Relaxed structures from a DFT study of Rh(C2H4)2 adsorbed on Si-terminated MnP-type RhSi(011) (axes b < a < c)

They can include metastable forms and reference structures, such as a clean host or a free molecule. Learned potentials proposed many of the starting structures, and made any amorphous part.

A slab (C4H8Rh49Si48), relaxed in rev-vdW-DF2 with the first 48 atoms held:
109
Lattice="13.2151 0 0 -5.5688 11.9845 0 0 0 25" pbc="T T F"
Si 12.645 1.027 6
Si 5.431 1.414 6
Si 7.949 4.023 6
Si 0.735 4.41 6
Si 3.253 7.019 6
Si 9.255 7.406 6
Si -1.443 10.016 6
Si 4.559 10.403 6
Rh 10.353 0.718 6.726
Rh 1.421 2.201 6.726
Rh 5.657 3.714 6.726
Rh 9.94 5.197 6.726
Rh 0.961 6.71 6.726
Rh 5.244 8.194 6.726
Rh -3.735 9.707 6.726
Rh 0.548 11.19 6.726
Rh 3.475 0.243 6.992
Rh 7.711 1.756 6.992
Rh -1.221 3.239 6.992
Rh 3.015 4.752 6.992
Rh 7.298 6.235 6.992
Rh -1.681 7.748 6.992
Rh 2.602 9.231 6.992
Rh 6.838 10.744 6.992
Si 3.701 2.543 7.718
Si 9.702 2.93 7.718
Si -0.995 5.539 7.718
Si 5.006 5.926 7.718
Si 7.524 8.535 7.718
Si 0.31 8.922 7.718
Si 2.828 11.531 7.718
Si -4.386 11.918 7.718
Si 0.161 2.173 8.795
Si 6.162 2.559 8.795
Si 8.68 5.169 8.795
Si 1.466 5.556 8.795
Si 3.984 8.165 8.795
Si -3.23 8.552 8.795
Si -0.712 11.161 8.795
Si 5.289 11.548 8.795
Rh 6.848 0.35 9.521
Rh 11.084 1.863 9.521
Rh 2.152 3.346 9.521
Rh 6.388 4.859 9.521
Rh -2.544 6.343 9.521
Rh 1.692 7.856 9.521
Rh 5.975 9.339 9.521
Rh -3.004 10.852 9.521
Rh 4.226 1.397 9.731
Rh 8.439 2.913 9.74
Rh -0.47 4.401 9.743
Rh 3.742 5.915 9.734
Rh 8.049 7.389 9.732
Rh -0.956 8.917 9.731
Rh 3.361 10.386 9.716
Rh 7.566 11.908 9.737
Si 1.074 10.084 10.427
Si 9.113 0.706 10.5
Si 1.929 1.085 10.476
Si 4.429 3.703 10.481
Si 10.449 4.078 10.483
Si -0.274 6.709 10.509
Si 5.758 7.073 10.467
Si 8.245 9.698 10.487
Si 4.742 9.462 11.639
Si 5.634 0.44 11.673
Si 11.692 0.79 11.669
Si 0.915 3.469 11.67
Si 7.011 3.775 11.667
Si 9.443 6.457 11.669
Si 2.28 6.786 11.668
Si -2.409 9.757 11.657
Rh 3.313 0.158 12.242
Rh 2.441 9.143 12.163
Rh 7.695 1.563 12.299
Rh -1.384 3.163 12.269
Rh 3.014 4.575 12.264
Rh 7.138 6.152 12.254
Rh -1.686 7.553 12.291
Rh 6.83 10.569 12.276
Rh -0.177 10.11 12.378
Rh 0.713 1.165 12.493
Rh 5.014 2.628 12.499
Rh 9.232 4.156 12.503
Rh 0.327 5.65 12.528
Rh 4.535 7.151 12.47
Rh 8.826 8.629 12.51
Rh 4.121 11.617 12.514
Si 2.712 2.337 13.032
Si 5.241 4.94 13.036
Si 6.523 8.33 13.028
Si -4.153 10.94 13.049
Si 9.927 1.94 13.052
Si -1.991 5.336 13.055
Si 0.521 7.958 13.206
Si 1.8 11.303 13.173
Rh 1.358 9.556 14.716
H 3.814 8.395 15.042
H -1.354 9.768 15.187
H 2.539 7.094 15.313
H -0.126 11.931 15.255
C 2.85 8.128 15.482
C -0.51 9.899 15.868
C 0.186 11.103 15.894
C 2.315 8.879 16.538
H -0.476 9.212 16.715
H 0.816 11.367 16.746
H 2.867 9.734 16.939
H 1.582 8.436 17.217

A slab (C4H8Rh49Si48), relaxed in rev-vdW-DF2 with the first 48 atoms held:
109
Lattice="13.2151 0 0 -5.5688 11.9845 0 0 0 25" pbc="T T F"
Si 12.645 1.027 6
Si 5.431 1.414 6
Si 7.949 4.023 6
Si 0.735 4.41 6
Si 3.253 7.019 6
Si 9.255 7.406 6
Si -1.443 10.016 6
Si 4.559 10.403 6
Rh 10.353 0.718 6.726
Rh 1.421 2.201 6.726
Rh 5.657 3.714 6.726
Rh 9.94 5.197 6.726
Rh 0.961 6.71 6.726
Rh 5.244 8.194 6.726
Rh -3.735 9.707 6.726
Rh 0.548 11.19 6.726
Rh 3.475 0.243 6.992
Rh 7.711 1.756 6.992
Rh -1.221 3.239 6.992
Rh 3.015 4.752 6.992
Rh 7.298 6.235 6.992
Rh -1.681 7.748 6.992
Rh 2.602 9.231 6.992
Rh 6.838 10.744 6.992
Si 3.701 2.543 7.718
Si 9.702 2.93 7.718
Si -0.995 5.539 7.718
Si 5.006 5.926 7.718
Si 7.524 8.535 7.718
Si 0.31 8.922 7.718
Si 2.828 11.531 7.718
Si -4.386 11.918 7.718
Si 0.161 2.173 8.795
Si 6.162 2.559 8.795
Si 8.68 5.169 8.795
Si 1.466 5.556 8.795
Si 3.984 8.165 8.795
Si -3.23 8.552 8.795
Si -0.712 11.161 8.795
Si 5.289 11.548 8.795
Rh 6.848 0.35 9.521
Rh 11.084 1.863 9.521
Rh 2.152 3.346 9.521
Rh 6.388 4.859 9.521
Rh -2.544 6.343 9.521
Rh 1.692 7.856 9.521
Rh 5.975 9.339 9.521
Rh -3.004 10.852 9.521
Rh 4.22 1.396 9.734
Rh 8.442 2.924 9.73
Rh -0.474 4.393 9.747
Rh 3.746 5.915 9.736
Rh 8.045 7.388 9.73
Rh -0.952 8.911 9.733
Rh 7.565 11.902 9.739
Rh 3.363 10.408 9.761
Si 9.116 0.737 10.488
Si 1.919 1.087 10.49
Si 4.429 3.703 10.483
Si 10.446 4.083 10.492
Si -0.271 6.707 10.482
Si 5.755 7.071 10.48
Si 8.25 9.692 10.495
Si 1.056 10.076 10.476
Si 11.718 0.805 11.61
Si 4.756 9.425 11.639
Si 5.618 0.468 11.662
Si 0.927 3.463 11.661
Si 7.011 3.789 11.66
Si 9.448 6.474 11.663
Si 2.319 6.791 11.663
Si -2.38 9.788 11.662
Rh 3.308 0.177 12.261
Rh 7.725 1.578 12.283
Rh -1.375 3.151 12.262
Rh 3.019 4.58 12.27
Rh 7.147 6.166 12.26
Rh -1.676 7.581 12.274
Rh 2.446 9.161 12.261
Rh 6.824 10.569 12.326
Rh 5.021 2.64 12.505
Rh 9.227 4.175 12.504
Rh 0.323 5.641 12.496
Rh 4.545 7.159 12.507
Rh 8.841 8.646 12.522
Rh -0.154 10.164 12.496
Rh 4.179 11.591 12.462
Rh 0.723 1.171 12.573
Si 5.251 4.947 13.044
Si -1.986 5.341 13.039
Si 0.552 7.949 13.042
Si 1.849 11.339 13.041
Si 2.723 2.356 13.053
Si 6.545 8.319 13.057
Si -4.14 10.942 13.06
Si 9.857 2.021 13.198
Rh 11.552 0.787 14.167
H 4.725 10.349 14.821
H -0.494 3.238 14.9
H 0.798 1.177 15.375
C 5.272 11.091 15.408
C -0.938 2.447 15.504
H 9.146 0.435 15.574
C 10.193 0.27 15.837
C -0.214 1.288 15.771
H 6.155 10.709 15.926
H 11.437 2.753 16.13
H 12.759 0.657 16.629
H 10.536 0.809 16.722

A slab (C4H8Rh49Si48), relaxed in rev-vdW-DF2 with the first 48 atoms held:
109
Lattice="13.2151 0 0 -5.5688 11.9845 0 0 0 25" pbc="T T F"
Si 12.645 1.027 6
Si 5.431 1.414 6
Si 7.949 4.023 6
Si 0.735 4.41 6
Si 3.253 7.019 6
Si 9.255 7.406 6
Si -1.443 10.016 6
Si 4.559 10.403 6
Rh 10.353 0.718 6.726
Rh 1.421 2.201 6.726
Rh 5.657 3.714 6.726
Rh 9.94 5.197 6.726
Rh 0.961 6.71 6.726
Rh 5.244 8.194 6.726
Rh -3.735 9.707 6.726
Rh 0.548 11.19 6.726
Rh 3.475 0.243 6.992
Rh 7.711 1.756 6.992
Rh -1.221 3.239 6.992
Rh 3.015 4.752 6.992
Rh 7.298 6.235 6.992
Rh -1.681 7.748 6.992
Rh 2.602 9.231 6.992
Rh 6.838 10.744 6.992
Si 3.701 2.543 7.718
Si 9.702 2.93 7.718
Si -0.995 5.539 7.718
Si 5.006 5.926 7.718
Si 7.524 8.535 7.718
Si 0.31 8.922 7.718
Si 2.828 11.531 7.718
Si -4.386 11.918 7.718
Si 0.161 2.173 8.795
Si 6.162 2.559 8.795
Si 8.68 5.169 8.795
Si 1.466 5.556 8.795
Si 3.984 8.165 8.795
Si -3.23 8.552 8.795
Si -0.712 11.161 8.795
Si 5.289 11.548 8.795
Rh 6.848 0.35 9.521
Rh 11.084 1.863 9.521
Rh 2.152 3.346 9.521
Rh 6.388 4.859 9.521
Rh -2.544 6.343 9.521
Rh 1.692 7.856 9.521
Rh 5.975 9.339 9.521
Rh -3.004 10.852 9.521
Rh 4.223 1.396 9.739
Rh 8.448 2.924 9.737
Rh -0.47 4.39 9.733
Rh 3.742 5.915 9.727
Rh 8.043 7.377 9.717
Rh -0.951 8.91 9.732
Rh 3.359 10.381 9.731
Rh 7.567 11.911 9.718
Si 9.137 0.699 10.473
Si 1.923 1.083 10.484
Si 4.416 3.705 10.481
Si 10.475 4.071 10.485
Si -0.263 6.697 10.498
Si 5.74 7.095 10.489
Si 8.245 9.696 10.455
Si 1.069 10.066 10.48
Si 6.964 3.746 11.615
Si 9.446 6.44 11.594
Si 5.612 0.456 11.665
Si 11.715 0.802 11.665
Si 0.899 3.465 11.677
Si 2.315 6.782 11.677
Si 4.812 9.403 11.75
Si -2.381 9.795 11.661
Rh 7.714 1.555 12.244
Rh 7.122 6.101 12.21
Rh -1.684 7.592 12.248
Rh 6.86 10.559 12.216
Rh 3.308 0.162 12.263
Rh -1.407 3.194 12.309
Rh 3.013 4.573 12.26
Rh 2.46 9.145 12.264
Rh 9.169 4.132 12.428
Rh 0.715 1.172 12.505
Rh 5.011 2.631 12.505
Rh 0.302 5.635 12.52
Rh 4.557 7.149 12.507
Rh 8.836 8.602 12.451
Rh -0.145 10.158 12.495
Rh 4.165 11.614 12.487
Si 2.703 2.344 13.048
Si 0.539 7.94 13.043
Si -4.172 10.916 13.046
Si 1.859 11.32 13.032
Si 9.935 1.944 13.052
Si 5.236 4.939 13.067
Si -2 5.379 13.212
Si 6.609 8.284 13.338
Rh 9.214 6.313 14.091
H 8.081 4.002 15.038
C 6.997 8.158 15.21
H 9.128 8.717 15.206
C 8.494 7.84 15.406
C 8.378 4.944 15.51
H 6.36 7.366 15.637
H 10.458 4.366 15.698
H 6.735 9.103 15.725
C 9.724 5.157 15.874
H 7.574 5.456 16.045
H 8.68 7.503 16.439
H 9.988 5.854 16.671

A slab (C4H8Rh49Si48), relaxed in rev-vdW-DF2 with the first 48 atoms held:
109
Lattice="13.2151 0 0 -5.5688 11.9845 0 0 0 25" pbc="T T F"
Si 12.645 1.027 6
Si 5.431 1.414 6
Si 7.949 4.023 6
Si 0.735 4.41 6
Si 3.253 7.019 6
Si 9.255 7.406 6
Si -1.443 10.016 6
Si 4.559 10.403 6
Rh 10.353 0.718 6.726
Rh 1.421 2.201 6.726
Rh 5.657 3.714 6.726
Rh 9.94 5.197 6.726
Rh 0.961 6.71 6.726
Rh 5.244 8.194 6.726
Rh -3.735 9.707 6.726
Rh 0.548 11.19 6.726
Rh 3.475 0.243 6.992
Rh 7.711 1.756 6.992
Rh -1.221 3.239 6.992
Rh 3.015 4.752 6.992
Rh 7.298 6.235 6.992
Rh -1.681 7.748 6.992
Rh 2.602 9.231 6.992
Rh 6.838 10.744 6.992
Si 3.701 2.543 7.718
Si 9.702 2.93 7.718
Si -0.995 5.539 7.718
Si 5.006 5.926 7.718
Si 7.524 8.535 7.718
Si 0.31 8.922 7.718
Si 2.828 11.531 7.718
Si -4.386 11.918 7.718
Si 0.161 2.173 8.795
Si 6.162 2.559 8.795
Si 8.68 5.169 8.795
Si 1.466 5.556 8.795
Si 3.984 8.165 8.795
Si -3.23 8.552 8.795
Si -0.712 11.161 8.795
Si 5.289 11.548 8.795
Rh 6.848 0.35 9.521
Rh 11.084 1.863 9.521
Rh 2.152 3.346 9.521
Rh 6.388 4.859 9.521
Rh -2.544 6.343 9.521
Rh 1.692 7.856 9.521
Rh 5.975 9.339 9.521
Rh -3.004 10.852 9.521
Rh 4.218 1.387 9.739
Rh -0.473 4.389 9.734
Rh 3.748 5.912 9.732
Rh 8.046 7.388 9.735
Rh 3.353 10.387 9.729
Rh 7.57 11.908 9.732
Rh 8.443 2.918 9.752
Rh -0.935 8.935 9.76
Si 9.126 0.708 10.497
Si 1.931 1.077 10.498
Si 4.436 3.696 10.489
Si 10.455 4.078 10.484
Si -0.265 6.702 10.472
Si 5.753 7.075 10.482
Si 8.25 9.699 10.481
Si 1.081 10.078 10.492
Si 5.62 0.485 11.609
Si -2.404 9.792 11.647
Si 11.718 0.812 11.669
Si 0.923 3.46 11.663
Si 7.011 3.801 11.655
Si 9.44 6.463 11.662
Si 2.319 6.786 11.655
Si 4.747 9.459 11.656
Rh 3.34 0.166 12.34
Rh 7.676 1.573 12.28
Rh -1.378 3.168 12.279
Rh 3.02 4.58 12.258
Rh 7.142 6.171 12.271
Rh -1.679 7.575 12.257
Rh 2.442 9.158 12.272
Rh 6.844 10.582 12.264
Rh 0.736 1.174 12.526
Rh 9.236 4.166 12.496
Rh 0.322 5.636 12.489
Rh 4.54 7.172 12.503
Rh 8.841 8.64 12.505
Rh -0.194 10.165 12.48
Rh 4.153 11.625 12.507
Rh 5.022 2.679 12.575
Si 9.927 1.948 13.048
Si 5.242 4.978 13.045
Si -1.982 5.347 13.042
Si 0.555 7.939 13.025
Si 6.536 8.349 13.044
Si 2.721 2.365 13.062
Si -4.157 10.938 13.064
Si 1.938 11.255 13.204
Rh 5.748 0.417 14.165
H -0.986 9.933 14.845
H 6.8 2.937 14.864
H 3.326 0.017 15.384
C 6.323 2.14 15.434
H 8.128 0.953 15.502
C -0.516 10.711 15.457
C 7.078 1.014 15.797
C -1.237 11.858 15.781
H 5.444 2.436 16.009
H 0.329 10.376 16.063
H 6.816 0.423 16.678
H 4.585 0.463 16.665

A slab (C4H8Rh49Si48), relaxed in rev-vdW-DF2 with the first 48 atoms held:
109
Lattice="13.2151 0 0 -5.5688 11.9845 0 0 0 25" pbc="T T F"
Si 12.645 1.027 6
Si 5.431 1.414 6
Si 7.949 4.023 6
Si 0.735 4.41 6
Si 3.253 7.019 6
Si 9.255 7.406 6
Si -1.443 10.016 6
Si 4.559 10.403 6
Rh 10.353 0.718 6.726
Rh 1.421 2.201 6.726
Rh 5.657 3.714 6.726
Rh 9.94 5.197 6.726
Rh 0.961 6.71 6.726
Rh 5.244 8.194 6.726
Rh -3.735 9.707 6.726
Rh 0.548 11.19 6.726
Rh 3.475 0.243 6.992
Rh 7.711 1.756 6.992
Rh -1.221 3.239 6.992
Rh 3.015 4.752 6.992
Rh 7.298 6.235 6.992
Rh -1.681 7.748 6.992
Rh 2.602 9.231 6.992
Rh 6.838 10.744 6.992
Si 3.701 2.543 7.718
Si 9.702 2.93 7.718
Si -0.995 5.539 7.718
Si 5.006 5.926 7.718
Si 7.524 8.535 7.718
Si 0.31 8.922 7.718
Si 2.828 11.531 7.718
Si -4.386 11.918 7.718
Si 0.161 2.173 8.795
Si 6.162 2.559 8.795
Si 8.68 5.169 8.795
Si 1.466 5.556 8.795
Si 3.984 8.165 8.795
Si -3.23 8.552 8.795
Si -0.712 11.161 8.795
Si 5.289 11.548 8.795
Rh 6.848 0.35 9.521
Rh 11.084 1.863 9.521
Rh 2.152 3.346 9.521
Rh 6.388 4.859 9.521
Rh -2.544 6.343 9.521
Rh 1.692 7.856 9.521
Rh 5.975 9.339 9.521
Rh -3.004 10.852 9.521
Rh 4.226 1.397 9.73
Rh 8.439 2.915 9.741
Rh -0.47 4.402 9.742
Rh 3.743 5.914 9.734
Rh 8.051 7.39 9.732
Rh -0.955 8.919 9.74
Rh 3.36 10.386 9.715
Rh 7.567 11.906 9.736
Si 1.069 10.087 10.435
Si 9.111 0.708 10.487
Si 1.928 1.086 10.475
Si 4.43 3.703 10.482
Si 10.45 4.081 10.484
Si -0.279 6.708 10.521
Si 5.759 7.072 10.469
Si 8.246 9.695 10.488
Si 4.744 9.45 11.639
Si 5.632 0.431 11.672
Si 11.703 0.794 11.665
Si 0.919 3.471 11.669
Si 7.016 3.771 11.668
Si 9.454 6.458 11.671
Si 2.288 6.787 11.67
Si -2.408 9.754 11.659
Rh 3.31 0.161 12.237
Rh 2.439 9.152 12.16
Rh 7.697 1.55 12.294
Rh -1.379 3.166 12.269
Rh 3.018 4.575 12.268
Rh 7.143 6.152 12.252
Rh -1.684 7.554 12.322
Rh 6.831 10.567 12.272
Rh -0.188 10.111 12.398
Rh 0.715 1.167 12.495
Rh 5.018 2.624 12.496
Rh 9.236 4.153 12.503
Rh 0.334 5.649 12.54
Rh 4.537 7.148 12.478
Rh 8.828 8.629 12.515
Rh 4.133 11.616 12.489
Si 9.933 1.936 13.043
Si 2.715 2.338 13.031
Si 5.247 4.937 13.035
Si 6.523 8.326 13.037
Si -4.154 10.94 13.049
Si -1.986 5.334 13.065
Si 0.556 7.955 13.184
Si 1.83 11.282 13.17
Rh 1.222 9.603 14.736
H 3.025 7.445 14.962
H 3.991 9.739 15.088
H -1.437 9.865 15.342
H -0.68 11.541 15.307
C -0.583 10.495 15.602
C 2.673 8.156 15.715
C 3.218 9.425 15.793
H 2.115 7.731 16.552
C 0.303 10.116 16.623
H 3.119 10.026 16.698
H 0.908 10.871 17.133
H 0.14 9.192 17.183
